Relaxed point defects in Sr2CdWO6 (P21/c)

Each is one defect in a periodic cell, named by the atoms that it adds and removes. Nearby atoms may have rearranged, and its site needn't be the most stable one. Unless it was free, the lattice is the bulk crystal's, which may come from another functional.

Sr in place of one O atom (Cd8O47Sr17W8, charge +4), loosely relaxed in r2SCAN:
80
Lattice="-11.4702 0 -0.0024 -5.7317 5.8525 8.1369 5.7317 5.8525 -8.1369" pbc="T T T"
Sr -6.229 5.288 -6.922
Sr -2.888 5.607 -6.093
Sr 2.291 5.644 -6.007
O -0.408 6.03 -5.92
O -4.719 6.976 -4.844
O -4.915 4.397 -4.658
O 0.972 4.367 -4.279
O 1.393 7.087 -4.264
O -7.39 5.067 -4.194
Cd 2.843 2.933 -4.07
W -0.136 5.979 -4.039
Cd -8.604 8.771 -3.968
Cd -2.936 8.78 -4.03
W -5.76 5.883 -3.777
O -1.261 7.46 -3.778
O -1.673 4.832 -3.744
O -6.811 7.369 -3.312
O 0.242 5.933 -2.16
Sr -0.172 3.512 -2.136
O -5.083 5.499 -2.142
Sr -8.709 6.098 -1.967
Sr -0.068 8.93 -1.972
O -9.304 2.54 -1.862
Sr -5.588 2.876 -1.927
O -3.069 2.746 -1.805
Sr -2.686 6.044 -1.759
O -3.379 8.496 -1.809
O -9.066 8.593 -1.764
Sr -5.796 9.062 -1.848
Cd 0.39 0.959 -1.103
O -7.436 4.336 -0.651
O -1.789 10.261 -0.563
O -7.138 1.735 -0.362
O -7.571 10.327 -0.282
O -1.637 4.339 -0.18
O -1.352 7.623 -0.167
O -7.055 7.655 -0.209
W -8.582 2.937 -0.052
O -1.344 1.532 0.014
Cd -5.751 5.84 0.024
W -2.865 8.786 0.033
Cd -5.803 11.664 0.029
W -2.853 2.861 0.109
O -10.027 4.168 0.145
Cd -11.435 5.895 0.059
W -8.623 8.757 0.07
O -4.066 1.41 0.325
O -4.3 4.059 0.3
O -9.639 7.168 0.444
O -10.178 9.833 0.427
O -4.408 9.888 0.372
O -9.76 1.417 0.526
O -3.914 7.236 0.489
O -8.186 3.119 1.782
O -2.245 9.211 1.837
Sr -11.404 3.047 1.914
Sr -5.737 2.747 2.002
O -2.431 2.915 1.953
Sr -5.699 8.499 2.047
O -8.153 8.901 1.952
Sr -8.652 5.622 2.11
Sr -2.859 5.578 2.059
Sr -11.326 8.25 2.122
O -6.256 5.992 2.186
O -11.832 5.807 2.258
O -4.566 4.297 3.451
O -4.199 6.984 3.615
O -10.297 4.306 3.806
O -9.908 6.976 3.842
W -5.648 5.766 3.963
W -11.432 5.797 4.136
Cd -8.523 8.737 4.103
O -7.191 4.699 4.338
O -12.908 4.643 4.424
O -12.533 7.387 4.371
O -6.624 7.308 4.713
O -4.917 5.301 5.727
O -11.041 5.778 5.993
Sr -14.075 6.019 6.05
Sr -8.525 6.036 6.051

Sr in place of one O atom (Cd8O47Sr17W8, charge +3, atomic moments summing to 0.5 μB), loosely relaxed in r2SCAN:
80
Lattice="-11.4702 0 -0.0024 -5.7317 5.8525 8.1369 5.7317 5.8525 -8.1369" pbc="T T T"
Cd 5.712 5.868 -8.112
Sr -2.937 5.637 -6.103
Sr 2.748 5.624 -6.022
O -0.42 6.119 -5.959
O -6.232 5.976 -5.884
O -4.802 4.213 -4.361
O 0.879 4.201 -4.348
O -4.161 6.865 -4.325
W -5.719 5.827 -4.101
W -0.215 5.881 -4.12
Cd -2.924 8.766 -4.068
O -1.783 4.845 -3.989
O 1.528 6.749 -4.009
Cd 2.829 8.673 -4.025
O -6.661 7.543 -3.758
O -1.053 7.529 -3.794
O -7.376 4.845 -3.652
Sr -9.454 4.81 -2.349
O -0.162 5.573 -2.176
Sr -0.423 2.927 -2.117
Sr -5.661 3.135 -2.082
O -5.366 5.753 -2.131
Sr -2.77 6.075 -1.961
Sr 0.025 8.974 -1.991
Sr -5.621 9.159 -2.037
O -3.155 2.738 -1.874
Sr -7.682 6.681 -1.79
O -3.265 8.574 -1.834
O -8.861 8.873 -1.829
O -9.314 2.567 -1.742
O -7.911 4.504 -0.447
O -1.731 10.319 -0.445
O -7.044 1.816 -0.323
O -1.321 1.822 -0.169
O -1.213 7.683 -0.241
O -7.611 10.584 -0.227
O -1.959 4.477 -0.144
O -6.817 7.992 -0.15
W -8.525 2.766 0.012
W -2.77 8.781 0.009
Cd -5.68 11.644 -0.001
W -2.925 2.847 0.052
Cd -11.437 5.711 0.059
Cd -5.478 5.856 0.083
W -8.556 8.945 0.08
O -4.573 3.843 0.197
O -9.469 7.251 0.19
O -3.93 1.249 0.305
O -4.335 9.858 0.321
O -10.144 9.941 0.361
O -3.765 7.188 0.472
O -9.815 1.53 0.588
O -8.237 3.193 1.817
O -2.616 2.933 1.934
O -8.166 8.962 1.907
O -2.304 9.067 1.864
Sr -11.396 8.495 1.957
Sr -5.654 8.478 2.029
Sr -11.571 2.704 2.126
Sr -5.731 2.805 2.109
Sr -2.871 5.501 2.105
Sr -8.593 5.709 2.061
O -6.137 5.799 2.151
O -11.938 6.042 2.205
O -10.386 4.313 3.687
O -4.218 6.898 3.719
O -9.973 6.996 3.711
O -4.654 4.23 3.824
Cd -2.818 8.584 3.902
Cd -8.671 8.764 4.041
W -5.761 5.783 4.064
W -11.469 5.856 4.051
O -6.879 7.337 4.24
O -12.982 4.712 4.289
O -7.281 4.688 4.344
O -12.573 7.388 4.522
O -11 5.735 5.914
O -5.375 5.783 5.924
Sr -14.345 5.928 5.967
Sr -8.555 6.016 6.091

Sr in place of one W atom (Cd8O48Sr17W7, charge -4), loosely relaxed in r2SCAN:
80
Lattice="-11.4702 0 -0.0024 -5.7317 5.8525 8.1369 5.7317 5.8525 -8.1369" pbc="T T T"
Cd -0.008 5.868 -8.094
O -6.317 6.049 -6.296
Sr -3.04 5.486 -5.994
Sr 2.901 5.542 -6.003
O -0.585 6.008 -5.913
O -4.501 3.939 -4.511
O 0.926 4.235 -4.503
O 1.525 6.929 -4.483
O -3.819 7.097 -4.471
Sr -5.738 5.853 -4.068
W -0.004 5.854 -4.071
O -7.66 4.61 -3.675
O -1.531 4.776 -3.659
O -0.935 7.471 -3.636
O -6.977 7.764 -3.628
Sr -5.841 3.35 -2.158
O 0.575 5.696 -2.229
Sr -8.44 6.22 -2.149
Sr -2.904 6.164 -2.136
Sr -5.804 8.986 -2.054
Sr -0.051 3.269 -2.006
Sr -0.071 9.043 -1.964
O -9.163 2.643 -1.817
O -3.463 2.731 -1.805
O -5.153 5.648 -1.843
O -3.395 8.637 -1.831
O -9.15 8.687 -1.831
O -1.348 1.871 -0.491
O -1.795 10.293 -0.492
O -6.983 1.913 -0.361
O -7.697 4.55 -0.438
O -1.866 4.538 -0.45
O -1.359 7.629 -0.366
O -7.525 10.344 -0.391
O -7.079 7.679 -0.348
W -8.605 2.926 -0.003
W -2.867 2.926 0
Cd 0.001 5.837 -0.045
W -8.605 8.778 -0.003
W -2.87 8.779 -0.002
Cd -5.776 5.795 0.12
O -10.129 9.877 0.343
O -9.51 1.301 0.43
O -3.872 1.315 0.446
O -10.225 3.941 0.355
O -9.684 7.213 0.386
O -4.38 9.929 0.362
O -4.387 3.98 0.492
O -3.944 7.264 0.488
O -2.272 3.12 1.804
O -8.046 3.211 1.81
O -8.059 8.87 1.825
O -2.346 8.921 1.828
Sr -5.688 2.581 2.007
Sr -8.761 5.585 1.988
Sr -2.83 5.591 1.98
Sr -5.667 8.514 1.959
Sr -11.407 8.574 2.049
Sr -11.364 2.5 2.148
O -11.856 6.044 2.18
O -6.332 6.036 2.25
O -4.747 4.271 3.609
O -4.196 6.918 3.645
O -10.482 4.252 3.715
O -9.83 6.808 3.833
Cd -2.946 3.002 4.018
Cd -8.519 2.998 4.064
W -11.471 5.853 4.065
W -5.735 5.852 4.067
Cd -8.523 8.703 4.115
Cd -2.951 8.707 4.07
O -13.11 4.897 4.301
O -12.461 7.453 4.416
O -7.275 4.788 4.488
O -6.723 7.434 4.524
O -5.138 5.668 5.883
O -11.085 5.664 5.951
Sr -14.181 6.12 6.145
Sr -8.639 6.113 6.154
Cd -5.694 5.909 8.013

Sr in place of one W atom (Cd8O48Sr17W7, charge -3, atomic moments summing to 0.9 μB), relaxed in r2SCAN:
80
Lattice="-11.4702 0 -0.0024 -5.7317 5.8525 8.1369 5.7317 5.8525 -8.1369" pbc="T T T"
Cd -0.006 5.868 -8.097
O -6.32 6.056 -6.276
Sr -3.013 5.482 -6.018
Sr 2.858 5.544 -6.014
O -0.567 6.007 -5.914
O -4.506 3.955 -4.516
O 0.952 4.243 -4.497
O 1.522 6.939 -4.467
O -3.834 7.086 -4.469
Sr -5.737 5.853 -4.069
W -0.003 5.852 -4.07
O -7.643 4.62 -3.676
O -1.53 4.766 -3.675
O -0.959 7.462 -3.644
O -6.972 7.748 -3.623
O 0.56 5.698 -2.226
Sr -5.832 3.302 -2.141
Sr -8.466 6.221 -2.125
Sr -2.861 6.161 -2.125
Sr -0.05 3.256 -2.008
Sr -5.805 9.004 -2.043
Sr -0.068 9.04 -1.973
O -5.151 5.644 -1.865
O -9.14 2.663 -1.827
O -3.44 2.732 -1.812
O -3.385 8.64 -1.835
O -9.136 8.692 -1.836
O -1.343 1.854 -0.456
O -1.79 10.302 -0.468
O -7.669 4.544 -0.427
O -1.854 4.524 -0.445
O -1.356 7.634 -0.357
O -7.525 10.344 -0.379
O -6.994 1.901 -0.347
O -7.076 7.677 -0.343
W -8.604 2.927 -0.003
W -2.869 2.926 -0.001
Cd 0 5.837 -0.043
W -8.605 8.779 -0.003
W -2.869 8.779 -0.002
Cd -5.773 5.805 0.118
O -10.214 3.952 0.342
O -10.133 9.881 0.338
O -9.539 1.309 0.42
O -3.884 1.328 0.443
O -9.683 7.213 0.374
O -4.384 9.923 0.353
O -4.393 3.999 0.456
O -3.948 7.256 0.465
O -2.295 3.12 1.811
O -8.069 3.19 1.821
O -8.073 8.864 1.83
O -2.355 8.917 1.832
Sr -5.689 2.598 2.004
Sr -8.751 5.592 1.99
Sr -2.836 5.598 1.99
Sr -5.671 8.517 1.97
Sr -11.406 8.557 2.037
Sr -11.374 2.55 2.134
O -11.854 6.031 2.181
O -6.326 6.032 2.247
O -4.744 4.272 3.613
O -4.197 6.921 3.647
O -10.475 4.251 3.726
O -9.837 6.819 3.827
Cd -2.945 3.004 4.026
Cd -8.523 3.002 4.069
W -11.471 5.853 4.066
W -5.735 5.853 4.067
Cd -8.525 8.701 4.107
Cd -2.947 8.704 4.065
O -13.103 4.885 4.305
O -12.467 7.455 4.405
O -7.273 4.784 4.487
O -6.727 7.433 4.521
O -5.145 5.673 5.887
O -11.086 5.676 5.951
Sr -14.189 6.112 6.142
Sr -8.634 6.107 6.145
Cd -5.698 5.899 8.016

Cd in place of one O atom (Cd9O47Sr16W8, charge +2), loosely relaxed in r2SCAN:
80
Lattice="-11.4702 0 -0.0024 -5.7317 5.8525 8.1369 5.7317 5.8525 -8.1369" pbc="T T T"
Cd -6.389 5.083 -6.331
Sr -2.889 5.613 -6.116
Sr 2.333 5.73 -6.112
O -0.382 6.04 -5.924
O -4.773 4.314 -4.496
O -4.272 6.951 -4.499
O 1.026 4.331 -4.379
O 1.471 7.018 -4.254
Cd -2.874 2.924 -4.062
Cd -8.559 2.979 -4.122
W -0.076 5.899 -4.022
Cd -2.869 8.794 -4.038
O -1.608 4.793 -3.794
W -5.657 5.896 -3.792
O -6.769 7.399 -3.7
O -1.14 7.44 -3.675
O -7.201 4.791 -3.59
O 0.336 5.736 -2.169
Sr -0.024 3.238 -2.087
O -5.09 5.768 -2.075
Sr -5.789 3.12 -1.998
Sr -8.664 6.085 -1.988
Sr -5.801 9.039 -1.958
Sr -0.046 9.032 -1.996
O -9.04 2.812 -1.884
O -3.351 2.88 -1.895
Sr -2.653 6.132 -1.921
O -9.065 8.612 -1.836
O -3.355 8.578 -1.801
O -1.359 1.892 -0.452
O -1.79 10.358 -0.522
Cd 0.112 0.286 -0.368
O -7.506 4.509 -0.371
O -7.055 1.838 -0.331
O -1.819 4.524 -0.287
O -7.055 7.705 -0.291
O -7.617 10.371 -0.332
O -1.314 7.685 -0.229
W -8.583 2.965 -0.019
W -2.895 2.958 -0.02
Cd -11.464 5.816 0.032
W -8.636 8.779 0.009
W -2.833 8.839 0.012
Cd -5.721 5.908 0.079
O -4.015 1.415 0.254
O -10.145 4.019 0.28
O -4.406 4.087 0.32
O -9.606 1.366 0.367
O -9.627 7.138 0.369
O -10.241 9.798 0.358
O -4.39 9.925 0.378
O -3.879 7.313 0.537
O -2.433 2.945 1.84
O -8.157 3.083 1.852
O -8.198 8.911 1.885
O -2.185 9.21 1.87
Sr -11.418 2.726 2.015
Sr -5.724 2.743 1.987
Sr -8.635 5.568 2.061
Sr -2.906 5.568 2.051
Sr -11.257 8.164 2.058
Sr -5.715 8.556 2.051
O -11.899 5.811 2.235
O -6.243 6.052 2.206
O -4.64 4.328 3.551
O -4.187 7.015 3.693
O -10.4 4.205 3.762
O -9.904 6.88 3.778
W -5.701 5.863 4.017
Cd -2.898 2.936 4.077
W -11.46 5.762 4.109
O -13 4.685 4.436
O -7.228 4.758 4.391
O -12.499 7.369 4.391
O -6.754 7.413 4.496
O -5.08 5.593 5.82
O -11.013 5.671 5.953
Sr -14.199 6.16 6.046
Sr -8.565 6.154 6.052
Cd -11.542 5.856 8.107

Cd in place of one O atom (Cd9O47Sr16W8, charge +4), loosely relaxed in r2SCAN:
80
Lattice="-11.4702 0 -0.0024 -5.7317 5.8525 8.1369 5.7317 5.8525 -8.1369" pbc="T T T"
Sr -2.904 5.58 -6.007
Sr 2.589 5.785 -6.049
O -0.432 6.13 -5.915
O -6.388 6.32 -5.827
O -4.783 4.337 -4.551
O 1.048 4.376 -4.431
O -4.207 6.958 -4.37
O 1.499 7.066 -4.293
Cd 2.903 3.012 -4.17
Cd -2.84 2.967 -4.108
W -0.032 5.946 -4.066
Cd -2.804 8.758 -4.076
W -5.757 5.909 -4.002
O -1.572 4.818 -3.814
O -7.281 4.777 -3.676
O -1.095 7.446 -3.619
O -6.806 7.478 -3.574
Sr -5.672 3.136 -2.215
Sr -0.172 3.357 -2.208
O -5.272 5.71 -2.185
O 0.449 5.717 -2.185
Sr -8.592 6.245 -2.129
O -3.281 2.934 -1.955
Sr -2.818 6.045 -2.023
Sr -5.781 9.056 -1.975
Sr -0.04 9.077 -2.047
O -9.141 2.69 -1.799
O -3.399 8.51 -1.833
O -9.048 8.74 -1.813
O -1.859 10.297 -0.763
Cd -10.933 0.937 -0.571
O -1.435 1.792 -0.46
O -7.056 1.845 -0.405
O -1.744 4.49 -0.306
O -7.855 4.708 -0.34
O -1.324 7.689 -0.262
O -7.031 7.751 -0.272
O -7.581 10.445 -0.33
W -8.406 3.007 -0.06
W -2.902 2.956 -0.057
Cd 0.006 5.923 -0.059
Cd -5.696 5.925 -0.027
W -8.568 8.822 0.014
W -2.902 8.755 -0.047
Cd -5.732 11.686 0.023
O -4.011 1.418 0.238
O -4.45 4.076 0.174
O -4.379 9.908 0.346
O -9.632 7.239 0.365
O -10.119 9.962 0.435
O -10.153 2.553 0.521
O -3.891 7.267 0.529
Cd -0.602 10.732 0.846
O -2.154 9.254 1.748
O -2.58 3.029 1.818
O -8.031 3.112 1.782
O -8.116 8.94 1.886
Sr -5.549 2.784 2.031
Sr -2.797 5.609 2.027
Sr -5.665 8.578 2.039
O -11.679 5.746 2.132
Sr -8.537 5.703 2.114
Sr -11.275 8.249 2.092
O -6.124 6.027 2.156
Sr -11.648 2.894 2.363
O -4.542 4.377 3.632
O -4.123 7.04 3.681
O -10.198 4.324 3.83
O -9.872 6.988 3.785
W -5.648 5.893 3.981
Cd -14.355 2.959 4.11
W -11.351 5.803 4.065
O -12.861 4.627 4.246
O -12.515 7.351 4.217
O -7.154 4.775 4.319
O -6.713 7.425 4.434
Sr -14.092 6.033 5.835
O -5.058 5.644 5.865
O -11.099 5.777 5.925
Sr -8.537 6.168 6.004

Cd in place of one O atom (Cd9O47Sr16W8, charge +3, atomic moments summing to 0.6 μB), loosely relaxed in r2SCAN:
80
Lattice="-11.4702 0 -0.0024 -5.7317 5.8525 8.1369 5.7317 5.8525 -8.1369" pbc="T T T"
Sr -2.858 5.597 -6.062
Sr 2.535 5.691 -6.104
O -0.38 6.124 -5.957
O -6.562 6.296 -5.726
O -4.79 4.346 -4.628
O -4.257 6.971 -4.467
O 1.029 4.343 -4.417
O 1.539 7.024 -4.314
Cd -2.91 2.99 -4.131
Cd 2.891 2.986 -4.125
W -0.022 5.951 -4.084
W -5.765 5.881 -3.977
Cd -2.852 8.747 -4.046
Cd -8.571 8.763 -4.044
O -1.599 4.856 -3.868
O -1.058 7.501 -3.715
O -7.248 4.705 -3.565
O -6.793 7.427 -3.47
Sr -0.267 3.373 -2.24
O -5.153 5.675 -2.201
O 0.382 5.764 -2.218
Sr -5.666 3.108 -2.118
Sr -8.613 6.216 -2.096
Sr -2.742 6.098 -2.014
Sr -0.033 9.08 -2.011
O -3.216 2.888 -1.949
Sr -5.755 9.054 -1.938
O -3.353 8.528 -1.825
O -9.041 8.699 -1.829
O -9.334 2.548 -1.747
O -1.843 10.31 -0.661
Cd -10.688 1.153 -0.477
O -7.21 1.776 -0.476
O -7.528 4.562 -0.503
O -1.293 1.859 -0.403
O -1.808 4.534 -0.317
O -7.009 7.705 -0.273
O -7.591 10.388 -0.325
O -1.308 7.665 -0.247
W -8.482 3.102 -0.085
Cd -5.761 0.02 -0.016
W -2.87 2.952 -0.037
Cd -11.412 5.812 -0.008
Cd -5.634 5.919 -0.036
W -8.573 8.76 0.011
W -2.865 8.76 -0.004
O -3.933 1.377 0.208
O -4.449 4.005 0.202
O -10.172 3.837 0.338
O -9.563 7.118 0.344
O -4.397 9.882 0.333
O -10.192 9.753 0.381
O -3.874 7.252 0.522
Cd -11.924 10.933 0.787
O -8.147 2.928 1.735
O -2.514 3.045 1.824
O -2.193 9.214 1.783
O -8.126 8.928 1.872
Sr -2.847 5.591 2.047
Sr -5.68 8.526 2.03
Sr -5.615 2.81 2.085
Sr -8.567 5.657 2.135
Sr -11.351 8.256 2.059
O -11.818 5.814 2.195
O -6.113 5.922 2.153
Sr -11.553 2.855 2.252
O -10.212 4.335 3.75
O -4.532 4.354 3.702
O -4.149 7.026 3.686
O -9.903 6.989 3.759
W -5.667 5.878 4.025
W -11.378 5.808 4.079
O -12.845 4.595 4.323
O -7.181 4.738 4.313
O -12.542 7.341 4.332
O -6.762 7.425 4.344
O -11.02 5.747 5.933
O -5.194 5.728 5.895
Sr -14.138 5.975 5.88
Sr -8.485 6.167 6.032

Cd in place of one O atom (Cd9O47Sr16W8, charge +1, atomic moments summing to 0.9 μB), loosely relaxed in r2SCAN:
80
Lattice="-11.4702 0 -0.0024 -5.7317 5.8525 8.1369 5.7317 5.8525 -8.1369" pbc="T T T"
Cd -6.24 5.089 -6.161
Sr -2.922 5.605 -6.097
Sr 2.383 5.731 -6.115
O -0.415 6.049 -5.931
O -4.767 4.256 -4.519
O -4.289 6.976 -4.462
O 1.035 4.33 -4.405
O 1.477 7.015 -4.268
Cd -8.54 3.01 -4.148
Cd -2.94 2.974 -4.068
W -0.065 5.899 -4.047
Cd -2.89 8.793 -4.001
O -1.588 4.785 -3.802
W -5.699 5.992 -3.708
O -1.122 7.451 -3.69
O -6.803 7.49 -3.59
O -7.242 4.855 -3.55
O 0.337 5.725 -2.184
Sr -5.795 3.111 -2.067
Sr 0 3.213 -2.117
O -4.965 5.464 -2.075
Sr -0.034 9.046 -2.012
O -9.003 2.838 -1.901
O -3.356 2.847 -1.869
Sr -8.678 6.091 -1.944
Sr -2.65 6.119 -1.942
Sr -5.813 9.097 -1.932
O -3.426 8.49 -1.801
O -9.068 8.615 -1.836
O -1.859 10.316 -0.666
O -1.328 1.95 -0.464
Cd 0.015 0.231 -0.298
O -7.027 1.862 -0.32
O -7.511 4.516 -0.319
O -1.851 4.554 -0.26
O -7.035 7.686 -0.309
O -7.599 10.368 -0.345
O -1.301 7.696 -0.241
Cd -5.795 0.02 -0.017
W -8.58 2.954 -0.023
W -2.893 2.959 -0.012
Cd -11.47 5.81 0.016
Cd -5.669 5.907 0.012
W -8.615 8.773 0.01
W -2.825 8.845 -0.005
O -9.577 1.334 0.3
O -3.983 1.394 0.273
O -10.156 4.005 0.25
O -10.206 9.755 0.35
O -4.397 4.064 0.394
O -9.608 7.113 0.364
O -4.386 9.93 0.381
O -3.873 7.306 0.561
O -2.148 9.261 1.834
O -2.4 2.918 1.858
O -8.206 3.061 1.867
O -8.157 8.894 1.871
Sr -11.402 2.74 1.997
Sr -5.751 2.752 2.001
Sr -8.602 5.567 2.05
Sr -11.263 8.175 2.024
Sr -5.701 8.541 2.036
Sr -2.925 5.557 2.059
O -11.908 5.795 2.221
O -6.201 6.027 2.189
O -4.653 4.324 3.601
O -4.195 7.03 3.713
O -10.429 4.204 3.784
O -9.913 6.868 3.753
W -5.717 5.88 4.018
Cd -2.901 2.945 4.082
W -11.477 5.771 4.097
O -12.524 7.382 4.333
O -13.024 4.716 4.45
O -7.249 4.768 4.361
O -6.787 7.424 4.454
O -5.137 5.647 5.844
O -11.031 5.731 5.948
Sr -8.576 6.197 6.011
Sr -14.237 6.175 6.066

Cd in place of one O atom (Cd9O47Sr16W8, charge -1, atomic moments summing to 0.9 μB), loosely relaxed in r2SCAN:
80
Lattice="-11.4702 0 -0.0024 -5.7317 5.8525 8.1369 5.7317 5.8525 -8.1369" pbc="T T T"
Sr -2.871 5.669 -6.087
Sr 2.484 5.687 -6.144
O -0.403 6.145 -5.953
O -6.709 6.341 -5.586
O -4.75 4.398 -4.728
O 1.009 4.337 -4.5
O -4.295 7.015 -4.53
O 1.528 7.007 -4.335
Cd -2.932 3.023 -4.119
W -0.019 5.934 -4.074
W -5.787 5.903 -4.008
Cd -8.516 8.709 -4.041
Cd -2.86 8.736 -4.03
O -1.578 4.832 -3.852
O -7.18 4.668 -3.58
O -1.048 7.475 -3.646
O -6.788 7.421 -3.297
Sr 0.017 3.241 -2.197
O -5.108 5.625 -2.224
O 0.421 5.697 -2.232
O -9.018 2.996 -2.035
Sr -5.826 3.208 -1.97
Sr -8.548 6.008 -1.98
Sr -2.756 6.033 -2.009
Sr 0.008 9.124 -2.018
O -3.311 2.942 -1.93
O -3.498 8.375 -1.857
O -9.019 8.562 -1.859
Sr -5.813 9.09 -1.917
O -2.01 10.249 -0.801
O -1.289 1.961 -0.46
O -7.186 1.733 -0.4
O -7.706 10.425 -0.388
O -7.413 4.539 -0.341
O -1.812 4.589 -0.274
O -1.344 7.657 -0.328
Cd -10.532 1.008 -0.225
O -6.962 7.758 -0.207
W -8.604 2.985 -0.058
Cd -5.667 5.911 -0.067
W -2.899 8.745 -0.068
W -2.832 2.962 -0.043
Cd -11.406 5.863 -0.011
W -8.607 8.734 -0.014
O -3.922 1.381 0.201
O -10.179 3.962 0.314
O -4.389 4.058 0.295
O -9.474 6.986 0.346
O -10.312 9.455 0.251
O -4.452 9.862 0.341
O -3.909 7.234 0.544
Cd -0.55 10.896 0.759
O -2.174 9.225 1.728
O -2.46 3.022 1.841
O -8.102 3.032 1.891
O -8.183 8.992 1.854
Sr -5.694 2.829 2.016
Sr -8.512 5.513 2.048
Sr -2.907 5.541 2.027
Sr -5.728 8.483 2.012
Sr -11.482 2.802 2.143
Sr -11.326 8.29 2.105
O -11.877 5.857 2.212
O -6.085 5.945 2.191
O -10.295 4.288 3.744
O -4.573 4.306 3.736
O -9.846 6.925 3.723
O -4.115 7.017 3.669
Cd -2.804 8.872 3.921
W -11.379 5.806 4.075
W -5.658 5.881 4.054
O -12.441 7.407 4.346
O -6.753 7.462 4.348
O -12.909 4.687 4.379
O -7.188 4.77 4.378
O -10.972 5.747 5.931
O -5.142 5.82 5.877
Sr -14.142 6.228 5.876
Sr -8.467 6.26 6.003
Cd -11.53 5.86 8.113

Cd in place of one W atom (Cd9O48Sr16W7, charge -4), relaxed in r2SCAN:
80
Lattice="-11.4702 0 -0.0024 -5.7317 5.8525 8.1369 5.7317 5.8525 -8.1369" pbc="T T T"
Cd -0.015 5.855 -8.092
O -6.18 5.944 -6.229
Sr -3.113 5.5 -5.967
Sr 2.984 5.566 -5.977
O -0.614 5.998 -5.905
O 0.951 4.245 -4.507
O 1.515 6.937 -4.508
O -4.52 4.015 -4.407
O -3.907 7.086 -4.408
Cd -5.737 5.851 -4.071
W -0.002 5.852 -4.07
O -7.568 4.618 -3.733
O -6.955 7.687 -3.737
O -1.519 4.765 -3.634
O -0.956 7.459 -3.635
Sr -5.836 3.398 -2.195
O 0.609 5.704 -2.236
Sr -2.988 6.137 -2.167
Sr -8.362 6.204 -2.175
Sr -5.794 8.906 -2.106
Sr -0.053 3.272 -1.988
Sr -0.06 9.026 -1.963
O -5.292 5.756 -1.914
O -9.15 2.664 -1.827
O -3.455 2.729 -1.807
O -3.378 8.643 -1.837
O -9.121 8.666 -1.847
O -1.349 1.845 -0.461
O -1.857 4.528 -0.457
O -1.787 10.299 -0.472
O -6.979 1.922 -0.363
O -7.7 4.557 -0.415
O -1.36 7.63 -0.36
O -7.533 10.342 -0.394
O -7.066 7.692 -0.327
W -8.605 2.925 -0.003
W -2.867 2.924 -0.002
Cd 0.009 5.848 -0.049
W -8.604 8.777 -0.004
W -2.868 8.778 -0.001
Cd -5.781 5.8 0.117
O -10.14 9.863 0.321
O -9.507 1.293 0.408
O -10.229 3.929 0.357
O -9.674 7.213 0.388
O -4.378 9.925 0.354
O -3.881 1.322 0.453
O -4.385 4.004 0.458
O -3.949 7.256 0.467
O -2.282 3.121 1.803
O -8.057 3.186 1.821
O -8.086 8.889 1.839
O -2.36 8.914 1.833
Sr -5.684 2.578 1.986
Sr -8.77 5.579 1.994
Sr -2.825 5.604 1.979
Sr -5.675 8.529 1.958
Sr -11.417 8.651 2.099
Sr -11.371 2.453 2.187
O -11.859 6.081 2.185
O -6.339 6.046 2.253
O -4.747 4.27 3.596
O -4.194 6.92 3.646
O -10.463 4.267 3.683
O -9.841 6.834 3.84
Cd -2.943 2.987 4.016
Cd -8.523 2.978 4.06
W -11.47 5.852 4.064
W -5.734 5.851 4.067
Cd -8.525 8.716 4.117
Cd -2.946 8.725 4.072
O -13.098 4.868 4.291
O -12.476 7.437 4.448
O -7.275 4.783 4.487
O -6.721 7.432 4.536
O -11.079 5.623 5.944
O -5.129 5.656 5.88
Sr -14.169 6.123 6.134
Sr -8.642 6.1 6.156
Cd -5.688 5.903 8.016

Cd in place of one W atom (Cd9O48Sr16W7, charge -3, atomic moments summing to 0.9 μB), loosely relaxed in r2SCAN:
80
Lattice="-11.4702 0 -0.0024 -5.7317 5.8525 8.1369 5.7317 5.8525 -8.1369" pbc="T T T"
Cd -0.013 5.855 -8.098
O -6.185 5.948 -6.179
Sr -3.079 5.505 -5.994
Sr 2.94 5.573 -5.991
O -0.592 5.995 -5.907
O 0.982 4.255 -4.499
O 1.512 6.948 -4.49
O -4.538 4.038 -4.414
O -3.949 7.067 -4.408
Cd -5.737 5.851 -4.071
W -0.002 5.851 -4.071
O -7.525 4.635 -3.736
O -1.517 4.755 -3.651
O -6.936 7.665 -3.729
O -0.986 7.447 -3.642
Sr -5.821 3.349 -2.175
O 0.586 5.708 -2.234
Sr -8.397 6.196 -2.152
Sr -2.944 6.132 -2.149
Sr -5.792 8.932 -2.09
Sr -0.051 3.254 -1.993
O -5.289 5.753 -1.964
Sr -0.059 9.027 -1.975
O -9.125 2.692 -1.84
O -3.426 2.729 -1.814
O -3.366 8.649 -1.843
O -9.109 8.664 -1.849
O -1.846 4.517 -0.452
O -1.341 1.832 -0.421
O -6.991 1.909 -0.352
O -7.667 4.549 -0.4
O -1.358 7.636 -0.354
O -7.536 10.344 -0.384
O -1.785 10.311 -0.441
O -7.064 7.688 -0.327
W -8.604 2.925 -0.003
W -2.869 2.925 -0.001
Cd 0.008 5.848 -0.043
W -8.604 8.778 -0.003
W -2.869 8.778 -0.003
Cd -5.776 5.813 0.099
O -10.216 3.942 0.345
O -10.144 9.867 0.32
O -4.379 9.92 0.35
O -9.54 1.302 0.394
O -3.891 1.333 0.446
O -4.396 4.018 0.417
O -9.67 7.211 0.377
O -3.953 7.245 0.438
O -2.31 3.121 1.811
O -8.082 3.158 1.833
O -8.097 8.89 1.843
O -2.371 8.907 1.839
Sr -5.686 2.597 1.988
Sr -8.755 5.585 2.003
Sr -2.839 5.607 1.991
Sr -5.678 8.529 1.971
Sr -11.415 8.626 2.084
Sr -11.386 2.501 2.168
O -6.325 6.039 2.246
O -11.863 6.066 2.188
O -4.735 4.274 3.604
O -10.451 4.267 3.689
O -4.196 6.929 3.654
O -9.854 6.854 3.832
Cd -2.934 2.981 4.026
Cd -8.537 2.973 4.064
W -11.469 5.851 4.065
W -5.734 5.851 4.066
Cd -8.534 8.722 4.107
Cd -2.932 8.73 4.068
O -13.084 4.849 4.298
O -12.488 7.435 4.44
O -7.272 4.773 4.479
O -6.733 7.429 4.528
O -11.076 5.639 5.942
O -5.143 5.663 5.886
Sr -14.184 6.118 6.128
Sr -8.63 6.094 6.141
Cd -5.693 5.89 8.034
